Relaxed crystal structures

TaNiB (Pnma), relaxed in revTPSS:
{"group": "Pnma", "cell": {"a": 5.797, "b": 3.293, "c": 6.732}, "sites": [["Ta", "4c", 0.0292, 0.25, 0.1785], ["Ni", "4c", 0.1411, 0.25, 0.5569], ["B", "4c", 0.7621, 0.25, 0.6245]]}

TaNiB (Cmcm), relaxed in revTPSS:
{"group": "Cmcm", "cell": {"a": 3.249, "b": 13.175, "c": 3.043}, "sites": [["Ta", "4c", 0, 0.4012, 0.25], ["Ni", "4c", 0, 0.2044, 0.25], ["B", "4c", 0, 0.0356, 0.25]]}
